Relaxed structures from a DFT study of an O vacancy near the interface of SiO2 on Si0.75Ge0.25(001) strained to Si

They can include metastable forms and reference structures, such as a clean host or a free molecule. Learned potentials proposed many of the starting structures, and made any amorphous part.

A periodic cell (Ge40H12O137Si226, charge +1, net moment 1 μB), relaxed in HSE06:
415
Lattice="10.8886 10.8886 0 -10.8886 10.8886 0 0.5327 0.1803 30.2467" pbc="T T T"
O -8.064 8.197 0.182
O 2.826 8.194 0.175
O -2.553 2.705 0.276
O -2.556 13.601 0.278
Si 1.671 7.095 0.607
Si -6.943 9.318 0.647
Si 3.948 9.315 0.642
Si -6.463 15.014 0.636
Si 4.421 15.003 0.646
Si 1.671 17.986 0.611
Si -9.597 12.163 0.728
Si 1.287 12.165 0.723
Si -3.425 7.375 0.783
Si -1.734 9.108 0.758
Si 7.26 12.447 0.773
Si -3.629 12.452 0.778
Si -3.425 18.263 0.787
Si -1.731 19.995 0.762
Si -1.437 3.777 0.851
Si -1.439 14.67 0.853
Si 2.836 5.423 1.859
Si 2.834 16.308 1.859
Si -2.563 5.518 1.986
Si -5.298 8.203 1.956
Si 0.101 8.199 1.972
Si 5.59 8.203 1.959
Si -8.06 10.919 1.989
Si 2.827 10.918 1.98
Si -2.564 16.409 1.991
Si 0.102 19.087 1.979
Si -2.585 10.849 2.108
Si 8.303 10.848 2.109
Si 5.686 13.644 2.06
Si -5.205 13.652 2.059
Si 0.065 2.614 2.189
Si 0.063 13.503 2.186
Si 1.517 4.077 3.324
Si -6.679 6.781 3.267
Si 4.21 6.784 3.271
Si 1.475 9.547 3.347
Si -6.675 12.294 3.329
Si 4.212 12.29 3.326
Si 1.516 14.962 3.32
Si -3.891 4.143 3.401
Si -1.185 6.807 3.379
Si -9.414 9.546 3.353
Si -4.028 9.552 3.412
Si 6.86 9.553 3.415
Si -3.891 15.034 3.403
Si -1.185 17.695 3.385
Si -1.267 12.176 3.521
Si 9.62 12.175 3.523
Si -8.015 8.169 4.665
Si -2.59 8.186 4.712
Si 2.871 8.173 4.667
Si -8.01 13.648 4.719
Si 2.878 13.647 4.715
Ge -5.351 16.338 4.746
Ge 5.537 16.337 4.743
Si -2.589 19.075 4.717
Si -2.579 2.756 4.786
Ge 0.146 5.417 4.763
Ge 0.129 10.822 4.836
Ge -5.375 10.914 4.788
Ge 5.509 10.914 4.788
Si -2.576 13.643 4.785
Ge 0.149 16.298 4.759
Ge 0.127 21.71 4.84
Ge -3.945 6.838 6.144
Ge 1.533 6.839 6.142
Si -6.73 9.503 6.136
Si 4.154 9.509 6.14
Ge -3.946 17.729 6.149
Ge 1.536 17.718 6.134
Si -1.227 4.064 6.176
Si -1.278 9.482 6.182
Ge -9.371 12.282 6.153
Ge -3.957 12.297 6.18
Ge 1.517 12.284 6.151
Ge 6.923 12.3 6.181
Si -1.222 14.95 6.174
Si -6.694 14.971 6.154
Si 4.192 14.97 6.151
Si -1.278 20.369 6.188
Si -2.589 5.429 7.522
Si 2.87 5.443 7.541
Si -5.347 8.195 7.526
Si 0.106 8.17 7.535
Si 5.536 8.199 7.526
Si -8.041 10.869 7.529
Si -2.592 10.88 7.545
Si 2.843 10.877 7.536
Si 8.29 10.884 7.543
Si -5.342 13.649 7.548
Si -2.583 16.314 7.518
Si 2.871 16.33 7.542
Si 0.111 19.043 7.528
Si 0.12 2.728 7.554
Si 0.123 13.615 7.557
Si 5.537 13.653 7.551
Si 1.514 4.063 8.886
Si -1.242 6.796 8.871
Si 4.191 6.839 8.901
Si -3.967 9.527 8.887
Si 1.464 9.536 8.892
Si 6.91 9.536 8.887
Si -6.705 12.269 8.861
Si -1.257 12.263 8.912
Si 4.172 12.281 8.873
Si 9.626 12.265 8.906
Si -3.939 14.973 8.893
Si 1.513 14.956 8.89
Si 6.936 14.975 8.898
Si -1.245 17.684 8.873
Si 4.199 17.721 8.903
Si 1.476 20.399 8.877
Si -2.593 8.158 10.219
Si -2.606 19.048 10.212
Ge 0.117 5.41 10.253
Ge 5.562 5.442 10.273
Si 2.822 8.202 10.262
Ge -5.359 10.91 10.255
Ge 0.102 10.893 10.321
Ge 5.517 10.918 10.261
Si -8.012 13.617 10.263
Si -2.6 13.627 10.287
Si 2.87 13.636 10.286
Si 8.285 13.638 10.283
Ge 0.11 16.295 10.26
Ge 5.559 16.334 10.299
Si 2.845 19.086 10.268
Ge 0.1 21.75 10.275
Si -1.292 9.472 11.64
Si 9.582 9.481 11.623
Si 4.122 9.585 11.646
Si -1.235 4.066 11.671
Ge -3.906 6.819 11.696
Ge 1.503 6.791 11.674
Ge 6.947 6.843 11.684
Si -6.718 9.559 11.659
Ge -9.36 12.243 11.667
Ge -4.003 12.298 11.702
Ge 1.52 12.311 11.733
Ge 6.876 12.315 11.698
Si -6.679 14.954 11.672
Si -1.251 14.96 11.684
Si 4.199 14.961 11.712
Ge 1.502 17.682 11.667
Si 0.14 2.719 13.01
Si 0.039 8.104 13.011
Si -5.325 8.238 12.98
Si 5.489 8.244 12.955
Si -2.66 10.817 12.98
Si 8.212 10.826 12.97
Si 0.035 19.001 12.985
Si -2.543 5.412 13.086
Si 2.902 5.417 13.056
Si -8.024 10.881 13.111
Si 2.843 10.907 13.139
Si -5.374 13.664 13.144
Si 0.106 13.676 13.109
Si -2.597 16.296 13.061
Si 2.889 16.342 13.098
Si 5.525 13.678 13.172
Si 9.614 12.179 14.215
Si 1.411 9.434 14.316
Si -1.293 12.175 14.256
Si 1.428 20.301 14.296
Si 1.534 4.04 14.38
Si 4.24 6.884 14.351
Si -4.004 9.517 14.416
Si 6.78 9.57 14.357
Si -1.322 17.715 14.423
Si 4.301 17.764 14.363
Si -1.249 6.787 14.491
Si -6.722 12.293 14.534
Si -3.943 15.011 14.484
Si 1.524 15.029 14.508
Si 7.006 14.994 14.497
Si 4.154 12.322 14.557
Si 10.897 10.744 15.528
Si 0.009 10.759 15.591
Si 2.792 8.151 15.695
Si 8.125 8.205 15.674
Si -2.556 13.52 15.68
Si 8.395 13.497 15.705
Si 2.857 19.054 15.68
Ge 0.195 5.388 15.8
Ge -5.066 5.739 15.826
Ge 5.741 5.733 15.823
Si -2.623 8.207 15.8
Si 2.994 2.95 15.904
Ge -5.317 10.905 15.873
Ge 5.556 10.936 15.923
Si 2.997 13.863 15.971
Ge 0.025 16.469 16
O 1.075 11.778 16.31
O -9.852 11.699 16.359
Si 9.37 9.669 16.897
Si -0.795 3.585 16.976
Si 4.166 4.581 17.043
Si -0.862 14.467 16.974
Si 1.796 6.564 17.103
Si -6.913 9.615 17.106
Si 3.942 9.604 17.091
Si -1.479 9.751 17.082
Si -3.617 12.028 17.142
Si 4.304 15.424 17.051
Si 7.349 11.99 17.166
Si 2.012 17.474 17.178
O 2.321 2.584 17.407
Si 0.798 12.897 17.446
Si 0.818 1.968 17.468
Ge -3.935 7.175 17.52
Ge 6.908 7.17 17.476
O 2.296 13.53 17.465
O 3.002 5.587 17.622
O 8.41 10.803 17.617
O -2.533 10.897 17.627
O 3.137 16.434 17.662
H -7.869 10.525 17.788
H 3.009 10.519 17.802
O -0.854 19.512 18.023
Si -0.347 17.995 18.183
H -1.237 3.972 18.325
H -1.322 14.738 18.346
O -5.932 14.806 18.296
O 5.12 14.757 18.279
O 1.098 7.223 18.413
O -0.901 8.96 18.394
O -4.141 12.856 18.441
O 6.927 12.846 18.489
O 1.23 17.991 18.545
Si -5.534 8.574 18.631
Si 5.331 8.571 18.607
O 0.382 1.224 18.834
O 0.278 12.139 18.769
O -3.293 4.461 19.15
Si -4.647 14.25 19.081
Si 6.404 14.247 19.11
O -3.424 15.319 19.09
O -1.293 17.085 19.097
O -1.282 6.424 19.196
Si -0.25 7.683 19.16
Si -2.917 16.84 19.339
Si -2.852 6.015 19.397
O 5.95 9.863 19.42
O -4.969 9.881 19.461
O -6.118 7.549 19.773
O 4.767 7.553 19.765
Si 0.087 1.396 20.411
Si 0.031 12.165 20.365
O 0.167 8.172 20.639
O -5.116 14.005 20.585
O 5.879 14.004 20.597
O -1.552 12.128 20.747
O 9.391 12.141 20.748
O 0.624 2.848 20.822
Si 5.731 10.411 20.934
O 0.704 13.522 20.887
O -3.084 17.152 20.928
O -3.124 6.319 20.976
Si -5.259 10.442 20.96
O 0.694 10.808 20.957
O -6.276 11.691 21.028
O 4.742 11.678 21.022
O -10.031 11.085 21.196
O 3.293 13.842 21.223
O 3.209 2.99 21.279
Si -6.301 7.691 21.384
Si 4.631 7.698 21.379
O 7.165 10.839 21.497
Si -6.223 13.247 21.478
Si 4.757 13.235 21.461
O 1.652 5.11 21.602
Si 0.031 9.471 21.591
O -3.858 10.951 21.552
O 1.645 15.862 21.64
O 3.064 18.173 21.726
Si 0.292 20.521 21.686
Si 1.751 3.491 21.777
O 3.109 7.368 21.783
O -5.94 9.221 21.786
O 5.054 9.208 21.783
O -1.554 9.739 21.804
O 9.549 9.752 21.788
Si 8.698 11.135 21.824
Si -2.301 11.172 21.836
Si 1.826 14.242 21.789
O -5.333 6.706 22.205
O 5.588 6.664 22.151
Si -3.844 6.128 22.422
Si -3.816 16.973 22.38
Si 2.378 6.17 22.579
Si 2.349 16.988 22.563
O -3.893 4.574 22.882
O -3.881 15.423 22.852
O 0.745 9.207 23.001
O -5.693 13.435 22.993
O 5.234 13.433 22.99
O 0.893 20.199 23.156
O 1.393 2.988 23.264
O -2.149 11.832 23.291
O 8.77 11.789 23.288
O 1.569 13.708 23.285
O 3.491 5.299 23.362
O 3.482 16.188 23.387
O -3.139 6.977 23.605
O 1.311 17.64 23.603
O -3.113 17.83 23.556
O 1.38 6.773 23.683
Si -4.683 14.391 23.824
Si 6.224 14.396 23.835
H 1.876 3.319 24.025
H 1.998 14.12 24.039
Si 0.671 8.127 24.195
Si 0.687 18.995 24.219
O -0.845 7.767 24.526
O -0.865 18.719 24.463
O 7.243 13.446 24.644
Si -2.797 12.097 24.738
Si 8.112 12.085 24.724
O -3.689 13.442 24.663
Si 3.933 5.133 24.895
O 5.344 15.235 24.904
O -5.538 15.262 24.885
Si 3.935 16.012 24.915
Si -2.278 18.132 24.912
Si -2.283 7.234 24.956
O -3.696 10.808 25.171
O 7.186 10.815 25.16
O 2.756 4.218 25.542
O 1.374 8.725 25.497
O 4.062 6.576 25.586
O 2.751 15.102 25.555
O 4.072 17.452 25.612
O 1.368 19.408 25.604
O 9.337 12.327 25.747
O -2.103 16.741 25.735
O -2.148 5.829 25.763
O -1.567 12.35 25.751
O -2.921 8.379 25.913
O 7.935 8.37 25.866
O -5.434 8.823 25.974
O 5.431 8.841 25.971
H -8.083 10.557 26.065
Si -3.997 9.563 26.172
Si 6.878 9.565 26.153
H 2.868 10.653 26.156
O 0.778 2.687 26.384
O 0.766 13.583 26.4
Si -6.319 7.661 26.692
Si 4.538 7.674 26.674
Si -8.734 9.408 26.702
Si 2.157 9.485 26.685
Si 2.047 3.572 26.843
Si -0.713 2.235 26.865
Si -0.731 13.142 26.874
Si 2.039 14.463 26.858
O -1.506 3.613 27.207
Si -1.897 5.19 27.228
O -1.519 14.526 27.207
Si -1.898 16.107 27.212
O -7.604 8.407 27.332
O 3.234 8.412 27.288
O -7.751 13.524 27.569
O 3.129 13.525 27.584
O -3.966 10.195 27.669
O 6.925 10.191 27.654
O 5.312 15.047 27.672
O -5.576 15.055 27.659
O 1.631 4.775 27.825
O -5.454 6.838 27.795
O 5.389 6.85 27.789
O 1.094 9.985 27.8
O 1.624 15.672 27.831
O 1.116 20.845 27.816
O -0.688 6.03 27.932
O -0.694 16.936 27.938
O 5.373 12.346 28.001
O -5.509 12.354 28.001
O -3.278 16.292 28.023
O -0.52 1.185 28.091
O -3.26 5.354 28.071
O -0.548 12.093 28.102
Si -6.308 13.731 28.258
Si 4.577 13.723 28.267
Si -4.853 16.353 28.332
Si 6.05 16.334 28.351
Si -4.729 11.136 28.741
Si 6.163 11.128 28.732
Si 0.592 5.532 28.797
Si 0.126 10.79 28.81
Si 11.032 10.775 28.813
Si 0.585 16.432 28.8
O -0.972 9.763 29.429
O 9.925 9.757 29.432
O 1.403 6.724 29.523
O 1.399 17.623 29.526
H -3.173 7.315 29.598
O -5.776 10.215 29.565
O 5.12 10.202 29.557
H -3.17 18.201 29.601
O -3.659 11.835 29.72
O 7.232 11.829 29.712
O -6.481 14.046 29.838
O 4.41 14.033 29.848
O 0.028 4.472 29.867
O 0.021 15.372 29.869
O -5.087 16.255 29.94
H 2.382 2.389 29.998
H 2.375 13.282 29.994
O 5.797 16.248 29.956
O -9.938 11.253 30.123
O 0.939 11.261 30.119

A periodic cell (Ge40H12O137Si226), relaxed in HSE06:
415
Lattice="10.8886 10.8886 0 -10.8886 10.8886 0 0.5327 0.1803 30.2467" pbc="T T T"
O -8.06 8.185 0.16
O 2.819 8.191 0.172
O -2.566 2.71 0.266
O -2.554 13.594 0.267
Si 1.661 7.096 0.609
Si -6.941 9.306 0.64
Si 3.941 9.312 0.641
Si -6.467 15.005 0.641
Si 4.425 15.01 0.641
Si 1.674 17.979 0.605
Si -9.589 12.137 0.677
Si 1.3 12.153 0.72
Si -1.714 19.999 0.746
Si -3.417 7.37 0.782
Si -1.724 9.106 0.757
Si -3.632 12.449 0.769
Si 7.255 12.448 0.774
Si -1.434 14.66 0.843
Si -3.415 18.267 0.775
Si -1.442 3.766 0.853
Si 2.827 5.413 1.852
Si 5.593 8.198 1.947
Si 2.835 16.305 1.859
Si -2.556 5.515 1.991
Si -5.294 8.196 1.952
Si 0.104 8.201 1.983
Si -8.061 10.912 1.974
Si 2.832 10.915 1.989
Si -2.555 16.407 1.979
Si 0.11 19.087 1.974
Si -2.586 10.848 2.101
Si 8.305 10.845 2.099
Si -5.2 13.65 2.059
Si 5.689 13.653 2.062
Si 0.058 2.571 2.16
Si 0.064 13.489 2.179
Si 1.509 4.049 3.3
Si -6.675 6.779 3.268
Si 4.208 6.778 3.262
Si -9.409 9.547 3.35
Si -6.675 12.29 3.321
Si 4.217 12.294 3.329
Si 1.516 14.954 3.316
Si -3.886 4.145 3.407
Si -1.181 6.805 3.386
Si -4.025 9.549 3.409
Si 1.478 9.548 3.356
Si 6.863 9.548 3.406
Si -3.885 15.036 3.399
Si -1.181 17.695 3.378
Si -1.269 12.172 3.52
Si 9.617 12.166 3.524
Si -8.01 8.171 4.665
Si -2.585 8.188 4.718
Si 2.877 8.17 4.666
Si -8.01 13.645 4.713
Si 2.881 13.648 4.72
Ge -5.348 16.34 4.742
Ge 5.542 16.34 4.749
Si -2.585 19.076 4.714
Si -2.573 2.755 4.788
Ge 0.154 5.399 4.751
Ge 0.129 10.826 4.841
Ge -5.373 10.914 4.782
Ge 5.519 10.915 4.785
Si -2.573 13.647 4.783
Ge 0.153 16.299 4.755
Ge 0.131 21.709 4.84
Ge 1.538 6.827 6.133
Si -6.726 9.508 6.137
Si 4.163 9.508 6.137
Si -6.694 14.973 6.15
Ge -3.943 17.731 6.148
Ge 1.54 17.72 6.134
Si -1.218 4.064 6.177
Ge -3.942 6.843 6.152
Si -1.273 9.485 6.19
Ge -9.368 12.285 6.155
Ge -3.958 12.301 6.176
Ge 1.52 12.287 6.157
Ge 6.932 12.3 6.182
Si -1.218 14.954 6.173
Si 4.196 14.974 6.156
Si -1.273 20.37 6.19
Si -2.577 5.432 7.523
Si 2.878 5.447 7.545
Si -5.344 8.204 7.532
Si 0.116 8.159 7.53
Si 5.545 8.204 7.529
Si -8.036 10.875 7.533
Si -2.591 10.89 7.547
Si 2.852 10.877 7.533
Si 8.299 10.888 7.549
Si -5.339 13.655 7.547
Si -2.576 16.321 7.519
Si 2.877 16.338 7.546
Si 0.117 19.047 7.531
Si 0.127 2.733 7.561
Si 0.126 13.625 7.56
Si 5.549 13.655 7.552
Si 1.518 4.075 8.894
Si -1.24 6.804 8.88
Si 4.204 6.843 8.909
Si -3.968 9.542 8.894
Si 1.481 9.52 8.883
Si 6.92 9.541 8.894
Si -6.703 12.281 8.866
Si -1.254 12.272 8.914
Si 4.182 12.283 8.869
Si 9.635 12.27 8.916
Si -3.933 14.977 8.893
Si 1.517 14.965 8.894
Si 6.953 14.979 8.898
Si -1.238 17.689 8.878
Si 4.202 17.732 8.91
Si 1.482 20.406 8.882
Si -2.597 8.171 10.226
Si -2.592 19.058 10.221
Ge 0.12 5.422 10.268
Si 2.846 8.21 10.279
Ge -5.359 10.925 10.267
Ge 0.111 10.877 10.29
Ge 5.527 10.925 10.265
Si -8.004 13.633 10.271
Si -2.591 13.644 10.297
Si 2.881 13.638 10.275
Si 8.296 13.644 10.297
Ge -5.307 16.34 10.283
Ge 0.119 16.308 10.27
Ge 5.575 16.342 10.289
Si 2.846 19.097 10.281
Ge 0.111 21.758 10.287
Si -1.288 9.489 11.637
Si 9.599 9.486 11.638
Si -1.237 4.085 11.694
Ge -3.924 6.848 11.704
Ge 1.513 6.805 11.685
Ge 6.977 6.842 11.698
Si -6.728 9.586 11.674
Si 4.158 9.587 11.674
Ge -9.356 12.266 11.676
Ge -4 12.317 11.71
Ge 1.528 12.279 11.686
Ge 6.882 12.32 11.709
Si -6.665 14.969 11.681
Si -1.234 14.969 11.697
Si 4.213 14.976 11.691
Ge 1.508 17.694 11.685
Si 0.15 2.74 13.029
Si 0.047 8.13 13.012
Si -5.354 8.256 13.004
Si 5.545 8.251 12.985
Si -2.658 10.833 12.986
Si 8.225 10.833 12.979
Si 0.044 19.015 13.016
Si -2.56 5.446 13.093
Si 2.922 5.438 13.068
Si -8.029 10.915 13.135
Si 2.855 10.921 13.135
Si 0.146 13.637 13.054
Si -2.549 16.332 13.097
Si 2.907 16.333 13.081
Si -5.36 13.689 13.164
Si 5.52 13.691 13.165
Si -1.274 12.192 14.243
Si 9.604 12.207 14.222
Si 1.426 9.453 14.321
Si 1.42 20.343 14.322
Si 1.559 4.062 14.397
Si 4.269 6.9 14.367
Si -4.015 9.545 14.42
Si 6.865 9.544 14.41
Si 1.538 14.981 14.432
Si 4.236 17.806 14.386
Si -1.251 6.821 14.487
Si -3.912 15.034 14.493
Si 6.959 15.046 14.493
Si -1.25 17.712 14.5
Si -6.715 12.326 14.561
Si 4.159 12.335 14.565
Si 0.009 10.773 15.59
Si 10.89 10.795 15.561
Si 2.813 8.172 15.702
Si -2.507 13.555 15.683
Si 8.367 13.56 15.669
Si 2.783 19.078 15.742
Ge 0.205 5.429 15.787
Ge -5.141 5.767 15.84
Ge 5.78 5.759 15.84
Si -2.637 8.23 15.799
Si 8.249 8.239 15.79
Ge -5.305 10.941 15.899
Ge 5.565 10.931 15.889
Ge 0.2 16.355 15.853
Si 3.013 2.986 15.953
Si 2.996 13.889 15.963
O 1.059 0.919 16.295
O 1.053 11.798 16.325
Si -0.825 3.645 16.946
Si 9.4 9.795 17.045
Si -0.823 14.538 16.972
Si 4.213 4.62 17.081
Si 1.814 6.583 17.104
Si -6.921 9.647 17.104
Si 3.973 9.613 17.104
Si -1.485 9.769 17.079
Si -3.582 12.08 17.138
Si 7.285 12.077 17.11
Si 4.173 15.534 17.092
Si 1.786 17.529 17.214
Si 0.789 2.04 17.434
O 2.298 2.65 17.447
Ge -3.964 7.191 17.499
Ge 6.96 7.184 17.509
Si 0.789 12.923 17.459
O 2.296 13.537 17.462
O 3.026 5.619 17.636
O -2.52 10.928 17.631
O 8.356 10.939 17.61
O 3.002 16.535 17.681
H 3.039 10.534 17.806
H -7.841 10.581 17.808
H -1.274 4.025 18.296
O -5.847 14.907 18.347
H -1.278 14.911 18.324
O 5.003 14.908 18.342
O -0.883 19.897 18.343
O 1.092 7.227 18.411
O -0.904 8.974 18.391
O 6.783 12.938 18.399
O -4.06 12.953 18.429
Si 5.347 8.549 18.624
Si -5.559 8.574 18.622
O 1.118 18.18 18.563
O 0.267 1.274 18.753
O 0.287 12.15 18.786
Si -0.265 7.686 19.144
Si -4.549 14.335 19.11
Si 6.3 14.316 19.086
O -3.357 4.488 19.15
O -1.304 6.431 19.17
O -3.324 15.407 19.184
O -1.28 17.418 19.307
Si -0.255 18.708 19.268
Si -2.881 6.037 19.369
Si -2.852 16.959 19.424
O -4.947 9.845 19.479
O 5.951 9.827 19.477
O -6.16 7.546 19.762
O 4.762 7.516 19.767
Si 0.026 1.16 20.341
Si 0.004 12.137 20.371
O 0.147 8.154 20.634
O -5.036 14.013 20.599
O 5.814 13.988 20.572
O 9.335 12.009 20.748
O -1.583 12.057 20.737
O 0.65 21.507 20.801
O 0.627 13.497 20.946
O 0.711 2.464 20.975
O -3.13 6.343 20.955
Si -5.257 10.4 20.971
Si 5.626 10.387 20.965
O 0.686 10.786 20.963
O -6.222 11.687 21.012
O 4.638 11.659 20.987
O -3.155 17.241 21.005
O 3.228 13.826 21.213
Si -0.054 20.09 21.231
O -7.613 13.857 21.254
Si 4.545 7.65 21.372
Si -6.333 7.668 21.372
Si 4.694 13.214 21.428
Si -6.153 13.239 21.462
Si 0.044 9.442 21.602
O 9.272 9.536 21.593
O -3.857 10.852 21.61
O 7.017 10.874 21.608
O 1.56 4.894 21.68
O 3.027 7.204 21.696
O 1.591 15.824 21.713
O 3.054 18.093 21.745
Si 1.797 3.278 21.835
O -6.004 9.205 21.78
O 4.885 9.188 21.775
Si 8.603 10.999 21.797
Si 1.776 14.2 21.822
O -1.531 9.707 21.875
Si -2.304 11.125 21.861
O -5.339 6.706 22.19
O 5.518 6.693 22.228
Si -3.854 6.118 22.39
Si -3.876 17.021 22.44
Si 2.309 6.034 22.553
Si 2.39 16.901 22.614
O 0.669 19.66 22.608
O -3.911 4.555 22.819
O -3.901 15.463 22.899
O 0.797 9.155 22.991
O -5.646 13.413 22.989
O 5.199 13.4 22.952
O 1.588 2.755 23.344
O 8.854 11.549 23.292
O -2.158 11.84 23.291
O 1.564 13.64 23.318
O 3.556 16.056 23.346
O 3.462 5.242 23.363
O 1.317 6.685 23.641
O -3.148 6.946 23.587
O -3.167 17.87 23.624
Si 6.243 14.339 23.757
Si -4.677 14.39 23.841
O 1.455 17.521 23.774
Si 0.672 18.912 24.035
H 2 3.215 24.079
H 2.023 14.046 24.057
Si 0.67 8.065 24.171
O -0.864 7.781 24.503
O 7.314 13.371 24.466
O -0.819 18.587 24.501
Si 8.158 12.01 24.668
Si -2.797 12.096 24.742
O -3.672 13.454 24.686
Si 3.917 5.114 24.894
Si -2.295 7.226 24.932
O 5.406 15.134 24.896
O -5.565 15.226 24.904
Si 4.004 15.928 24.885
Si -2.274 18.11 24.951
O -3.704 10.808 25.171
O 7.194 10.801 25.183
O 1.383 19.78 25.186
O 1.391 8.612 25.489
O 4.17 17.399 25.51
O 2.738 4.221 25.564
O 4.064 6.566 25.565
O 2.806 15.065 25.562
O -2.134 5.827 25.743
O 9.354 12.334 25.702
O -1.559 12.331 25.752
O -2.153 16.707 25.764
O -2.958 8.361 25.888
O 8.009 8.384 25.912
O -5.469 8.84 25.975
O 5.478 8.801 25.959
H 2.833 10.604 26.078
H -8.005 10.669 26.124
Si 6.908 9.549 26.172
Si -4.017 9.558 26.161
O 0.753 2.712 26.411
O 0.774 13.583 26.386
Si -8.777 9.485 26.509
Si -6.373 7.644 26.61
Si 2.156 9.435 26.649
Si 4.56 7.652 26.656
Si -0.743 2.241 26.854
Si 2.029 3.586 26.867
Si -0.716 13.125 26.869
Si 2.052 14.452 26.853
O 3.13 19.225 27.093
O -1.562 3.606 27.201
Si -1.933 5.191 27.217
O -1.512 14.499 27.218
Si -1.903 16.076 27.232
O 3.267 8.407 27.273
O -7.771 13.533 27.592
O 3.113 13.502 27.608
O 1.012 20.816 27.626
O -3.969 10.185 27.661
O 6.92 10.178 27.672
O -5.575 15.036 27.664
O 5.267 15.057 27.659
O 1.619 4.801 27.835
O 5.406 6.824 27.771
O -5.565 6.851 27.786
O 1.096 9.945 27.764
O 1.633 15.674 27.81
O -0.727 6.016 27.947
O -0.693 16.917 27.935
O -3.321 5.397 28.013
O -5.529 12.336 27.989
O 5.38 12.35 27.99
O -0.518 12.072 28.09
O 10.327 12.067 28.07
O -3.27 16.25 28.067
Si -6.316 13.718 28.262
Si 4.569 13.718 28.267
Si -4.851 16.331 28.339
Si 5.992 16.359 28.325
Si 11.041 10.754 28.724
Si -4.735 11.127 28.731
Si 6.154 11.129 28.734
Si 0.567 5.539 28.805
Si 0.155 10.766 28.792
Si 0.593 16.418 28.792
O -0.947 9.754 29.427
O 9.963 9.755 29.418
O 1.368 6.741 29.531
O 1.401 17.609 29.523
H -3.162 7.303 29.596
O -5.777 10.199 29.553
O 5.1 10.213 29.554
H -3.164 18.205 29.59
O -3.67 11.836 29.708
O 7.22 11.827 29.718
O -6.463 14.025 29.845
O 0.024 4.466 29.871
O 4.427 14.025 29.85
O 0.034 15.35 29.857
O -5.104 16.255 29.944
O 5.774 16.263 29.934
H 2.395 2.436 30.026
O -9.816 11.23 29.961
H 2.391 13.29 30.012
O 0.995 11.239 30.082
